Relaxed structures: P213 RuSi(100) on R-3m LiCoO2(0001)

3 cells of RuSi(100) on 10 of LiCoO2(0001), with [010] along [1-100]; the film is strained by +3.3% and −0.6% in the plane and −1.4% along its normal. The learned potential PET-MAD placed the film on the substrate, for up to three pairs of terminations. DFT then relaxed up to 6 Å on each side of the interface, with the rest of the substrate held and the rest of the film rigid, and the same atoms of each slab alone.

The interface (40 Co, 40 Li, 80 O, 60 Ru and 60 Si atoms), relaxed in r2SCAN+rVV10:
280
Lattice="-4.2046 -2.4275 0 7.0076 -12.1376 0 0 0 56" pbc="T T F"
Li 2.76 -11.354 7.375
Li 1.358 -8.926 7.375
Li -0.043 -6.499 7.375
Li -1.445 -4.071 7.375
Li -2.846 -1.644 7.375
O 1.414 -12.131 8.317
O 4.187 -12.15 8.256
O 0.012 -9.704 8.317
O 2.785 -9.722 8.256
O -1.389 -7.276 8.317
O 1.384 -7.295 8.256
O -0.018 -4.867 8.256
O -2.791 -4.849 8.317
O -4.192 -2.421 8.317
O -1.419 -2.44 8.256
Co 2.795 -12.952 9.321
Co 1.394 -10.524 9.321
Co 4.213 -10.516 9.273
Co -0.008 -8.097 9.321
Co 2.811 -8.088 9.273
Co -1.409 -5.669 9.321
Co 1.41 -5.661 9.273
Co -2.811 -3.242 9.321
Co 0.008 -3.233 9.273
Co -1.393 -0.806 9.273
O 2.818 -11.321 10.32
O 5.591 -11.338 10.305
O 1.416 -8.893 10.32
O 4.189 -8.91 10.305
O 0.015 -6.466 10.32
O 2.788 -6.483 10.305
O 1.386 -4.055 10.305
O -1.387 -4.038 10.32
O -2.788 -1.611 10.32
O -0.015 -1.627 10.305
Li 1.406 -12.136 11.618
Li 4.207 -12.14 11.611
Li 0.004 -9.709 11.618
Li 2.805 -9.712 11.611
Li -1.397 -7.281 11.618
Li 1.404 -7.285 11.611
Li -2.799 -4.854 11.618
Li 0.002 -4.857 11.611
Li -4.2 -2.426 11.618
Li -1.399 -2.43 11.611
O 2.803 -12.947 12.923
O 1.402 -10.519 12.923
O 4.205 -10.519 12.923
O 0 -8.092 12.923
O 2.803 -8.092 12.923
O -1.402 -5.664 12.923
O 1.401 -5.664 12.923
O -2.803 -3.237 12.923
O 0 -3.237 12.923
O -1.402 -0.809 12.923
Co 2.803 -11.328 13.944
Co 5.606 -11.328 13.944
Co 1.401 -8.901 13.944
Co 4.205 -8.901 13.944
Co 0 -6.473 13.944
Co 2.803 -6.473 13.944
Co -1.401 -4.046 13.944
Co 1.401 -4.046 13.944
Co -2.803 -1.618 13.944
Co 0 -1.618 13.944
O 4.205 -12.138 14.965
O 2.803 -9.71 14.965
O 5.606 -9.71 14.965
O 1.401 -7.283 14.965
O 4.205 -7.283 14.965
O 0 -4.855 14.965
O 2.803 -4.855 14.965
O -1.401 -2.428 14.965
O 1.401 -2.427 14.965
O 0 0 14.965
Li 2.803 -12.947 16.254
Li 1.402 -10.519 16.254
Li 4.205 -10.519 16.254
Li 0 -8.092 16.254
Li 2.803 -8.092 16.254
Li -1.402 -5.664 16.254
Li 1.401 -5.664 16.254
Li -2.803 -3.237 16.254
Li 0 -3.237 16.254
Li -1.402 -0.809 16.254
O 2.803 -11.328 17.543
O 5.606 -11.328 17.543
O 1.401 -8.901 17.543
O 4.205 -8.901 17.543
O 0 -6.473 17.543
O 2.803 -6.473 17.543
O -1.401 -4.046 17.543
O 1.401 -4.046 17.543
O -2.803 -1.618 17.543
O 0 -1.618 17.543
Co 4.205 -12.138 18.564
Co 2.803 -9.71 18.564
Co 5.606 -9.71 18.564
Co 1.401 -7.283 18.564
Co 4.205 -7.283 18.564
Co 0 -4.855 18.564
Co 2.803 -4.855 18.564
Co -1.401 -2.428 18.564
Co 1.401 -2.427 18.564
Co 0 0 18.564
O 2.803 -12.947 19.585
O 1.402 -10.519 19.585
O 4.205 -10.519 19.585
O 0 -8.092 19.585
O 2.803 -8.092 19.585
O -1.402 -5.664 19.585
O 1.401 -5.664 19.585
O -2.803 -3.237 19.585
O 0 -3.237 19.585
O -1.402 -0.809 19.585
Li 2.805 -11.328 20.883
Li 5.609 -11.33 20.881
Li 1.403 -8.895 20.888
Li 4.202 -8.899 20.876
Li 0.003 -6.473 20.888
Li 2.802 -6.471 20.882
Li -1.401 -4.044 20.885
Li 1.401 -4.049 20.877
Li -2.799 -1.615 20.893
Li -0.004 -1.616 20.882
O 2.8 -9.695 22.148
O 2.806 -14.561 22.192
O 4.205 -12.153 22.168
O 1.423 -12.132 22.161
O 0.003 -9.693 22.177
O -1.392 -7.285 22.179
O 1.389 -7.289 22.176
O 0.001 -4.861 22.151
O -2.79 -4.842 22.165
O -1.414 -2.421 22.171
Co 2.792 -12.947 23.214
Co 5.61 -12.935 23.203
Co 1.401 -10.52 23.187
Co 4.219 -10.513 23.162
Co -0.014 -8.092 23.217
Co 2.813 -8.079 23.182
Co -1.407 -5.67 23.197
Co 1.407 -5.657 23.19
Co -2.81 -3.242 23.206
Co 0.017 -3.235 23.164
O 4.22 -8.911 24.148
O 4.215 -13.743 24.202
O 2.825 -11.304 24.175
O 5.572 -11.315 24.186
O 1.421 -8.899 24.178
O 2.777 -6.468 24.227
O 0.011 -6.45 24.196
O -1.372 -4.05 24.167
O 1.39 -4.047 24.15
O 0.009 -1.641 24.209
Li 2.849 -9.626 25.12
Li -1.407 -2.477 25.083
Li 1.329 -7.382 25.22
Li 4.147 -12.166 25.312
Li 0.031 -4.764 25.259
Ru 4.944 -9.961 27.146
Ru 2.616 -5.906 27.097
Ru 0.261 -1.835 27.105
Si 0.075 -6.461 27.305
Si 2.408 -10.544 27.363
Si -2.304 -2.395 27.355
Si 6.187 -11.935 27.907
Si 3.842 -7.887 27.898
Si 1.51 -3.835 27.867
Ru 3.561 -12.485 28.143
Ru 1.228 -8.443 28.092
Ru -1.107 -4.392 28.082
Si 1.566 -11.991 29.405
Ru 3.319 -9.796 29.428
Si -0.761 -7.939 29.374
Ru 0.994 -5.753 29.398
Si -3.094 -3.906 29.382
Ru -1.342 -1.718 29.425
Si 4.403 -12.056 30.314
Si 2.047 -7.995 30.283
Si -0.279 -3.957 30.275
Ru 2.986 -14.067 30.434
Ru 0.644 -10.006 30.424
Ru -1.684 -5.962 30.416
Ru 2.687 -6.137 31.642
Ru 0.356 -2.102 31.648
Ru 5.026 -10.185 31.654
Si 2.57 -10.434 31.758
Si 0.238 -6.389 31.75
Si -2.097 -2.349 31.758
Si 6.274 -11.986 32.598
Si 3.938 -7.94 32.598
Si 1.602 -3.895 32.598
Ru 3.498 -12.42 32.721
Ru 1.162 -8.374 32.721
Ru -1.174 -4.328 32.721
Ru 3.36 -9.807 33.959
Ru 1.024 -5.761 33.959
Ru -1.312 -1.716 33.959
Si 1.595 -11.983 34.086
Si -0.741 -7.937 34.086
Si -3.077 -3.891 34.086
Si 4.438 -12.056 34.91
Si 2.102 -8.01 34.91
Si -0.234 -3.964 34.91
Ru 3.003 -14.045 35.043
Ru 0.667 -10 35.043
Ru -1.669 -5.954 35.043
Ru 5.019 -10.192 36.276
Ru 2.683 -6.146 36.276
Ru 0.347 -2.101 36.276
Si 2.576 -10.436 36.402
Si 0.24 -6.39 36.402
Si -2.096 -2.345 36.402
Si 6.274 -11.986 37.235
Si 3.938 -7.94 37.235
Si 1.602 -3.895 37.235
Ru 3.498 -12.42 37.358
Ru 1.162 -8.374 37.358
Ru -1.174 -4.328 37.358
Ru 3.36 -9.807 38.596
Ru 1.024 -5.761 38.596
Ru -1.312 -1.716 38.596
Si 1.595 -11.983 38.723
Si -0.741 -7.937 38.723
Si -3.077 -3.891 38.723
Si 4.438 -12.056 39.547
Si 2.102 -8.01 39.547
Si -0.234 -3.964 39.547
Ru 3.003 -14.045 39.68
Ru 0.667 -10 39.68
Ru -1.669 -5.954 39.68
Ru 5.019 -10.192 40.913
Ru 2.683 -6.146 40.913
Ru 0.347 -2.101 40.913
Si 2.576 -10.436 41.039
Si 0.24 -6.39 41.039
Si -2.096 -2.345 41.039
Si 6.274 -11.986 41.872
Si 3.938 -7.94 41.872
Si 1.602 -3.895 41.872
Ru 3.498 -12.42 41.995
Ru 1.162 -8.374 41.995
Ru -1.174 -4.328 41.995
Ru 3.36 -9.807 43.233
Ru 1.024 -5.761 43.233
Ru -1.312 -1.716 43.233
Si 1.595 -11.983 43.36
Si -0.741 -7.937 43.36
Si -3.077 -3.891 43.36
Si 4.431 -12.052 44.175
Si 2.095 -8.006 44.175
Si -0.241 -3.96 44.175
Ru 2.987 -14.054 44.313
Ru 0.651 -10.009 44.313
Ru -1.685 -5.963 44.313
Ru 5.024 -10.174 45.544
Ru 2.689 -6.128 45.544
Ru 0.353 -2.083 45.544
Si 2.587 -10.388 45.651
Si 0.251 -6.342 45.651
Si -2.085 -2.296 45.651
Ru 3.538 -12.38 46.524
Si 6.259 -11.998 46.523
Ru 1.202 -8.334 46.524
Si 3.923 -7.952 46.523
Ru -1.133 -4.288 46.524
Si 1.587 -3.906 46.523
Ru 3.341 -9.912 47.866
Ru 1.005 -5.867 47.866
Ru -1.331 -1.821 47.866
Si 1.562 -11.914 47.974
Si -0.774 -7.868 47.974
Si -3.11 -3.822 47.974
Ru 2.81 -13.881 48.707
Si 4.588 -11.94 48.671
Ru 0.474 -9.835 48.707
Si 2.252 -7.894 48.671
Ru -1.862 -5.789 48.707
Si -0.084 -3.848 48.671

The strained slab of P213 RuSi(100) alone (60 Ru and 60 Si atoms), relaxed in r2SCAN+rVV10:
120
Lattice="-4.2046 -2.4275 0 7.0076 -12.1376 0 0 0 34.56" pbc="T T F"
Si 2.567 -10.494 6.539
Ru 5.04 -9.909 6.491
Si 0.231 -6.448 6.539
Ru 2.704 -5.863 6.491
Si -2.105 -2.402 6.539
Ru 0.368 -1.817 6.491
Si 6.193 -11.938 7.227
Si 3.857 -7.892 7.227
Si 1.521 -3.846 7.227
Ru 3.587 -12.496 7.393
Ru 1.251 -8.45 7.393
Ru -1.085 -4.404 7.393
Si 1.621 -11.953 8.707
Ru 3.348 -9.816 8.708
Si -0.715 -7.907 8.707
Ru 1.012 -5.77 8.708
Si -3.05 -3.861 8.707
Ru -1.324 -1.724 8.708
Si 4.422 -12.051 9.585
Si 2.086 -8.005 9.585
Si -0.25 -3.96 9.585
Ru 3.007 -14.05 9.726
Ru 0.672 -10.004 9.726
Ru -1.664 -5.959 9.726
Ru 5.051 -10.187 10.946
Ru 2.715 -6.141 10.946
Ru 0.379 -2.095 10.946
Si 2.599 -10.435 11.059
Si 0.264 -6.389 11.059
Si -2.072 -2.343 11.059
Si 6.298 -11.985 11.899
Si 3.962 -7.939 11.899
Si 1.627 -3.893 11.899
Ru 3.523 -12.419 12.023
Ru 1.187 -8.373 12.023
Ru -1.149 -4.327 12.023
Ru 3.385 -9.806 13.26
Ru 1.049 -5.76 13.26
Ru -1.287 -1.714 13.26
Si 1.62 -11.981 13.387
Si -0.716 -7.936 13.387
Si -3.052 -3.89 13.387
Si 4.462 -12.055 14.211
Si 2.126 -8.009 14.211
Si -0.209 -3.963 14.211
Ru 3.028 -14.044 14.344
Ru 0.692 -9.998 14.344
Ru -1.644 -5.952 14.344
Ru 5.044 -10.191 15.577
Ru 2.708 -6.145 15.577
Ru 0.372 -2.099 15.577
Si 2.601 -10.435 15.703
Si 0.265 -6.389 15.703
Si -2.071 -2.343 15.703
Si 6.298 -11.985 16.536
Si 3.962 -7.939 16.536
Si 1.627 -3.893 16.536
Ru 3.523 -12.419 16.66
Ru 1.187 -8.373 16.66
Ru -1.149 -4.327 16.66
Ru 3.385 -9.806 17.897
Ru 1.049 -5.76 17.897
Ru -1.287 -1.714 17.897
Si 1.62 -11.981 18.024
Si -0.716 -7.936 18.024
Si -3.052 -3.89 18.024
Si 4.462 -12.055 18.848
Si 2.126 -8.009 18.848
Si -0.209 -3.963 18.848
Ru 3.028 -14.044 18.981
Ru 0.692 -9.998 18.981
Ru -1.644 -5.952 18.981
Ru 5.044 -10.191 20.214
Ru 2.708 -6.145 20.214
Ru 0.372 -2.099 20.214
Si 2.601 -10.435 20.34
Si 0.265 -6.389 20.34
Si -2.071 -2.343 20.34
Si 6.298 -11.985 21.173
Si 3.962 -7.939 21.173
Si 1.627 -3.893 21.173
Ru 3.523 -12.419 21.297
Ru 1.187 -8.373 21.297
Ru -1.149 -4.327 21.297
Ru 3.385 -9.806 22.534
Ru 1.049 -5.76 22.534
Ru -1.287 -1.714 22.534
Si 1.62 -11.981 22.661
Si -0.716 -7.936 22.661
Si -3.052 -3.89 22.661
Si 4.455 -12.051 23.476
Si 2.119 -8.005 23.476
Si -0.216 -3.959 23.476
Ru 3.012 -14.053 23.614
Ru 0.676 -10.007 23.614
Ru -1.66 -5.961 23.614
Ru 5.049 -10.173 24.845
Ru 2.713 -6.127 24.845
Ru 0.378 -2.081 24.845
Si 2.612 -10.387 24.952
Si 0.276 -6.341 24.952
Si -2.06 -2.295 24.952
Ru 3.563 -12.379 25.826
Si 6.284 -11.997 25.824
Ru 1.227 -8.333 25.826
Si 3.948 -7.951 25.824
Ru -1.109 -4.287 25.826
Si 1.612 -3.905 25.824
Ru 3.366 -9.911 27.167
Ru 1.03 -5.865 27.167
Ru -1.306 -1.819 27.167
Si 1.587 -11.912 27.275
Si -0.749 -7.866 27.275
Si -3.085 -3.82 27.275
Ru 2.835 -13.88 28.009
Si 4.613 -11.938 27.972
Ru 0.499 -9.834 28.009
Si 2.277 -7.892 27.972
Ru -1.837 -5.788 28.009
Si -0.059 -3.847 27.972
